Relaxed surfaces of TaWSi4 (P4/nmm)

Miller indices refer to the conventional cell with roughly a = 3.2 Å, c = 16.0 Å. A slab's termination, or an adsorbate's site, needn't be the most stable one. Unless it was free, the lattice is the bulk crystal's, which may come from another functional.

A (102) slab (32 Si, 8 Ta and 8 W atoms), relaxed in r2SCAN:
48
Lattice="3.2352 0 0 0 17.2294 0 0 0 25.9464" pbc="T T F"
Si 2.426 1.09 7.601
Si 2.426 9.336 7.61
Si 0.809 13.846 7.587
Si 0.809 5.194 7.659
Ta 2.426 11.928 8.426
Ta 0.809 16.372 8.435
W 2.426 3.44 8.617
W 0.809 7.62 8.599
Si 0.809 10.118 9.401
Si 2.426 14.51 9.36
Si 0.809 1.649 9.45
Si 2.426 5.872 9.496
Si 0.809 12.662 10.428
Si 0.809 4.063 10.494
Si 2.426 8.3 10.473
Si 2.426 17.053 10.452
Ta 0.809 15.161 11.439
W 2.426 2.241 11.495
W 0.809 6.485 11.52
Ta 2.426 10.794 11.459
Si 0.809 0.413 12.466
Si 2.426 4.676 12.485
Si 0.809 8.93 12.477
Si 2.426 13.285 12.461
Si 0.809 2.833 13.462
Si 2.426 7.097 13.481
Si 0.809 11.454 13.485
Si 2.426 15.809 13.469
W 2.426 1.025 14.426
W 0.809 5.269 14.451
Ta 2.426 9.578 14.508
Ta 0.809 13.945 14.487
Si 2.426 3.447 15.452
Si 0.809 7.686 15.495
Si 2.426 12.077 15.519
Si 0.809 16.439 15.474
Si 0.809 1.637 16.45
Si 2.426 5.86 16.496
Si 2.426 14.621 16.546
Si 0.809 10.229 16.587
W 0.809 4.069 17.329
W 2.426 17.119 17.348
Ta 2.426 8.367 17.511
Ta 0.809 12.811 17.521
Si 2.426 2.316 18.288
Si 0.809 6.419 18.345
Si 0.809 15.402 18.336
Si 2.426 10.893 18.36

A (110) slab (40 Si, 10 Ta and 10 W atoms), relaxed in r2SCAN:
60
Lattice="4.5753 0 0 0 15.9683 0 0 0 24.0506" pbc="T T F"
Si 2.288 0.684 7.421
Si 2.288 3.403 7.392
Si 0 12.566 7.392
Si 0 15.284 7.421
Ta 0 2.069 7.458
Si 0 4.801 7.474
Si 0 7.291 7.451
Si 2.288 8.677 7.451
Si 2.288 11.168 7.474
Ta 2.288 13.899 7.458
W 2.288 6.054 7.614
W 0 9.915 7.614
Si 0 0.68 9.696
Ta 2.288 2.037 9.708
Si 0 3.388 9.702
Si 2.288 4.729 9.733
Si 2.288 7.328 9.747
Si 0 8.641 9.747
Si 0 11.24 9.733
Si 2.288 12.58 9.702
Ta 0 13.931 9.708
Si 2.288 15.288 9.696
W 0 6.035 9.789
W 2.288 9.934 9.789
Si 2.288 0.659 12.025
Ta 0 2.03 12.025
Si 2.288 3.385 12.025
Si 0 4.703 12.025
W 2.288 6.022 12.025
Si 0 7.33 12.025
Si 2.288 8.639 12.025
W 0 9.946 12.025
Si 2.288 11.266 12.025
Si 0 12.583 12.025
Ta 2.288 13.938 12.025
Si 0 15.309 12.025
Ta 2.288 2.037 14.342
Si 0 3.388 14.349
Si 2.288 4.729 14.317
W 0 6.035 14.262
Si 2.288 7.328 14.303
Si 0 8.641 14.303
W 2.288 9.934 14.262
Si 0 11.24 14.317
Si 2.288 12.58 14.349
Ta 0 13.931 14.342
Si 0 0.68 14.354
Si 2.288 15.288 14.354
W 2.288 6.054 16.436
W 0 9.915 16.436
Si 2.288 0.684 16.63
Ta 0 2.069 16.593
Si 0 4.801 16.576
Si 0 7.291 16.6
Si 2.288 8.677 16.6
Si 2.288 11.168 16.576
Ta 2.288 13.899 16.593
Si 0 15.284 16.63
Si 2.288 3.403 16.659
Si 0 12.566 16.659

A (103) slab (32 Si, 8 Ta and 8 W atoms), relaxed in r2SCAN:
48
Lattice="3.2352 0 0 0 18.6865 0 0 0 26.5737" pbc="T T F"
Si 2.426 1.697 7.536
Ta 0.809 18.361 8.155
Si 0.809 5.751 8.257
Si 2.426 16.37 8.788
W 2.426 3.855 8.929
Si 2.426 9.862 8.881
Si 0.809 1.945 9.471
Si 0.809 14.321 9.549
W 0.809 8.001 9.577
Ta 2.426 12.296 10.108
Si 2.426 6.121 10.182
Si 2.426 18.669 10.198
Si 0.809 10.335 10.779
Ta 0.809 16.637 10.832
Si 0.809 4.163 10.88
Si 2.426 8.358 11.539
Si 2.426 14.623 11.515
W 2.426 2.202 11.594
Si 0.809 12.659 12.215
Si 0.809 0.244 12.269
W 0.809 6.391 12.285
Si 2.426 4.453 12.941
Ta 2.426 10.659 12.928
Si 2.426 16.965 12.953
Si 0.809 2.471 13.633
Si 0.809 8.645 13.62
Ta 0.809 14.951 13.646
W 2.426 0.533 14.288
Si 2.426 6.68 14.305
Si 2.426 12.952 14.359
W 0.809 4.722 14.98
Si 0.809 17.253 15.035
Si 0.809 10.988 15.059
Si 2.426 2.761 15.693
Ta 2.426 8.974 15.742
Si 2.426 15.276 15.795
Si 0.809 0.803 16.391
Si 0.809 6.941 16.376
Ta 0.809 13.315 16.466
Si 2.426 11.29 17.025
W 2.426 17.609 16.996
Si 2.426 4.979 17.103
W 0.809 3.069 17.644
Si 0.809 15.748 17.692
Si 0.809 9.24 17.786
Si 2.426 1.173 18.317
Ta 2.426 7.25 18.418
Si 0.809 5.227 19.038

A (001) slab (8 Si, 2 Ta and 2 W atoms), relaxed in r2SCAN:
12
Lattice="3.2352 0 0 0 3.2352 0 0 0 29.5487" pbc="T T F"
Si 0.809 0.809 7.652
Ta 2.426 2.426 8.845
Si 0.809 0.809 10.206
Si 2.426 2.426 11.512
W 0.809 0.809 12.828
Si 2.426 2.426 14.105
Si 0.809 0.809 15.444
W 2.426 2.426 16.721
Si 0.809 0.809 18.037
Si 2.426 2.426 19.343
Ta 0.809 0.809 20.703
Si 2.426 2.426 21.897

A (106) slab (40 Si, 10 Ta and 10 W atoms), relaxed in r2SCAN:
60
Lattice="3.2352 0 0 0 25.1353 0 0 0 23.234" pbc="T T F"
Si 0.809 7.49 7.481
Ta 2.426 9.536 7.462
Si 0.809 11.608 7.497
Si 2.426 13.806 7.477
Ta 0.809 15.903 7.522
Si 0.809 20.098 7.529
Si 2.426 1.138 7.569
Si 2.426 5.103 7.56
Si 2.426 17.98 7.573
Si 0.809 24.068 7.643
W 0.809 3.159 7.679
W 2.426 22.116 7.71
Ta 2.426 6.967 9.481
Si 0.809 9.126 9.506
Si 2.426 11.213 9.473
Ta 0.809 13.348 9.487
Si 2.426 15.476 9.541
Si 0.809 17.545 9.548
W 0.809 0.652 9.589
Si 2.426 2.764 9.597
Si 0.809 4.835 9.559
W 2.426 19.605 9.574
Si 0.809 21.688 9.606
Si 2.426 23.742 9.615
Si 2.426 0.259 11.628
Si 0.809 6.605 11.62
Si 2.426 8.687 11.614
Ta 0.809 10.832 11.574
Si 2.426 12.957 11.577
Si 0.809 15.033 11.606
W 2.426 17.113 11.586
Si 0.809 19.174 11.588
Si 2.426 21.254 11.646
W 0.809 23.315 11.648
Si 0.809 2.335 11.657
Ta 2.426 4.46 11.66
Si 0.809 12.528 13.637
W 2.426 14.64 13.645
Si 0.809 16.685 13.619
Si 2.426 18.74 13.628
Ta 2.426 1.944 13.747
Si 2.426 6.166 13.728
Si 2.426 10.457 13.675
W 0.809 20.822 13.66
Si 2.426 22.883 13.686
Si 0.809 24.951 13.692
Si 0.809 4.079 13.761
Ta 0.809 8.325 13.753
W 0.809 18.312 15.524
W 2.426 12.133 15.555
Si 2.426 16.359 15.59
Si 2.426 3.684 15.737
Si 0.809 10.189 15.673
Si 0.809 14.154 15.665
Si 2.426 20.329 15.705
Si 0.809 22.447 15.661
Ta 2.426 24.524 15.712
Si 0.809 1.486 15.757
Ta 0.809 5.756 15.772
Si 2.426 7.802 15.753

A (111) slab (40 Si, 10 Ta and 10 W atoms), relaxed in r2SCAN with the first 22 atoms held:
60
Lattice="4.5753 0 0 2.2876 16.1313 0 0 0 26.0302" pbc="T T F"
Si 4.575 11.63 11.015
Ta 2.288 12.974 11.207
Si 4.575 14.343 11.403
Si 2.288 15.649 11.59
Ta 2.288 0.887 11.787
Si 4.575 2.23 11.979
Si 2.288 3.544 12.167
W 4.575 4.842 12.353
Si 2.288 6.111 12.535
Si 4.575 7.425 12.723
W 2.288 8.694 12.905
Si 4.575 9.992 13.091
Si 2.288 11.306 13.279
Ta 4.575 12.649 13.472
Si 2.288 14.018 13.668
Si 4.575 15.325 13.855
Ta 4.575 0.562 14.051
Si 2.288 1.905 14.244
Si 4.575 3.219 14.432
W 2.288 4.518 14.618
Si 4.575 5.787 14.8
Si 2.288 7.101 14.988
Si 4.575 2.93 7.662
Si 2.288 4.347 7.699
W 4.575 5.461 8
Si 2.288 6.758 8.019
Si 4.575 8.109 8.214
W 2.288 9.303 8.552
Si 4.575 10.575 8.577
Si 2.288 11.962 8.707
Ta 4.575 13.269 8.969
Si 2.288 14.644 9.158
Si 4.575 15.95 9.348
Si 2.288 2.51 9.442
Ta 4.575 1.211 9.552
Si 4.575 3.865 9.954
W 2.288 5.169 10.148
Si 4.575 6.444 10.288
Si 2.288 7.735 10.476
W 4.575 9.012 10.684
Si 2.288 10.311 10.83
W 4.575 8.377 15.136
Si 2.288 9.66 15.353
Si 4.575 10.983 15.591
Ta 2.288 12.299 15.717
Si 4.575 13.644 15.965
Si 2.288 14.925 16.06
Ta 2.288 0.172 16.424
Si 4.575 1.673 16.653
Si 2.288 3 16.697
W 4.575 4.233 16.722
Si 2.288 5.462 17.099
Si 4.575 6.8 17.272
W 2.288 8.068 17.267
Si 4.575 9.269 17.607
Si 2.288 10.648 17.875
Ta 4.575 11.977 18.034
Si 2.288 13.339 18.063
Si 4.575 14.624 18.446
Ta 2.288 15.912 18.352

A (203) slab (56 Si, 14 Ta and 14 W atoms), relaxed in r2SCAN:
84
Lattice="3.2352 0 0 0 33.3787 0 0 0 26.8523" pbc="T T F"
Si 2.426 2.739 7.622
Si 0.809 31.609 7.932
Si 2.426 27.098 8.321
W 2.426 5.087 8.46
Ta 0.809 0.819 8.581
Si 0.809 22.953 8.713
Ta 2.426 29.761 8.919
Si 2.426 18.816 9.035
Si 2.426 7.566 9.15
Si 0.809 3.402 9.403
W 0.809 25.462 9.443
Si 0.809 14.366 9.48
Si 2.426 32.408 9.649
W 2.426 21.275 9.807
Si 2.426 9.934 9.856
Si 0.809 28.031 10.038
Ta 0.809 16.955 10.058
Si 0.809 5.884 10.225
Si 2.426 1.652 10.544
Ta 2.426 12.546 10.492
Si 2.426 23.788 10.479
Si 0.809 19.561 10.815
Si 0.809 30.652 10.862
W 0.809 8.301 11.088
Si 2.426 15.204 11.194
Si 2.426 26.301 11.249
W 2.426 4.124 11.404
Si 0.809 10.83 11.648
Si 0.809 22.066 11.621
Ta 0.809 33.218 11.674
Si 2.426 17.814 12.009
Ta 2.426 28.867 12.037
Si 2.426 6.607 12.181
Si 0.809 13.457 12.43
W 0.809 24.576 12.435
Si 0.809 2.385 12.511
W 2.426 20.342 12.768
Si 2.426 31.428 12.846
Si 2.426 9.127 12.934
Ta 0.809 16.039 13.203
Si 0.809 27.09 13.202
Si 0.809 4.88 13.303
Si 2.426 22.854 13.549
Ta 2.426 11.696 13.65
Si 2.426 0.645 13.65
Si 0.809 18.607 13.918
Si 0.809 29.685 14.006
W 0.809 7.392 14.085
Si 2.426 25.35 14.341
W 2.426 3.159 14.417
Si 2.426 14.278 14.422
Si 0.809 21.128 14.672
Si 0.809 9.92 14.843
Ta 0.809 32.246 14.815
Si 2.426 5.669 15.232
Si 2.426 16.904 15.204
Ta 2.426 27.895 15.179
W 0.809 23.611 15.448
Si 0.809 1.433 15.603
Si 0.809 12.531 15.659
W 2.426 19.434 15.764
Si 2.426 8.173 16.037
Si 2.426 30.461 15.99
Si 0.809 26.083 16.308
Si 0.809 3.946 16.373
Ta 0.809 15.189 16.36
Si 2.426 21.85 16.628
Ta 2.426 10.779 16.795
Si 2.426 33.082 16.814
W 0.809 6.459 17.046
Si 0.809 17.8 16.997
Si 0.809 28.705 17.204
W 2.426 2.272 17.41
Si 2.426 13.368 17.372
Si 2.426 24.333 17.45
Si 0.809 20.169 17.703
Si 0.809 8.919 17.817
Ta 0.809 31.352 17.933
Si 2.426 4.782 18.139
Ta 2.426 26.915 18.271
W 0.809 22.647 18.393
Si 0.809 0.636 18.531
Si 2.426 29.504 18.921
Si 0.809 24.996 19.231

A (112) slab (40 Si, 10 Ta and 10 W atoms), relaxed in r2SCAN with the first 22 atoms held:
60
Lattice="4.5753 0 0 0 16.6108 0 0 0 25.8565" pbc="T T F"
Si 2.288 6.738 11.095
Si 0 15.04 11.094
W 0 7.97 11.448
Ta 2.288 16.369 11.475
Si 0 1.063 11.848
Si 2.288 9.231 11.809
Si 2.288 2.339 12.214
Si 0 10.507 12.175
Ta 2.288 11.812 12.548
W 0 3.6 12.575
Si 2.288 4.832 12.928
Si 0 13.141 12.929
Si 0 6.108 13.294
Si 2.288 14.41 13.293
W 2.288 7.34 13.647
Ta 0 15.739 13.674
Si 2.288 0.433 14.047
Si 0 8.601 14.008
Si 0 1.709 14.413
Si 2.288 9.877 14.374
Ta 0 11.182 14.748
W 2.288 2.97 14.774
Si 0 12.514 7.353
Si 0 2.357 7.679
Si 2.288 3.749 7.893
W 0 4.812 8.332
Ta 2.288 13.041 8.281
Si 2.288 6.086 8.526
Si 0 14.56 8.474
Si 0 7.4 8.889
Si 2.288 15.622 8.957
Ta 0 0.411 9.313
Si 2.288 1.704 9.409
W 2.288 8.541 9.409
Si 0 9.779 9.605
Si 2.288 11.075 9.889
Si 0 2.976 10.072
Ta 0 12.492 10.24
W 2.288 4.233 10.43
Si 0 5.476 10.737
Si 2.288 13.792 10.76
Si 0 4.234 15.109
Si 2.288 12.482 15.143
Si 0 13.727 15.426
Si 2.288 5.483 15.492
W 0 6.707 15.791
Ta 2.288 15.04 15.985
Si 2.288 7.99 16.273
Si 0 16.499 16.409
Si 2.288 1.184 16.614
Si 0 9.244 16.661
W 0 2.41 16.81
Ta 2.288 10.541 16.93
Si 0 11.9 17.204
Si 2.288 3.594 17.316
Si 0 4.826 17.639
Si 2.288 13.092 17.736
Ta 0 14.396 17.836
W 2.288 6.144 17.902
Si 0 6.989 18.519
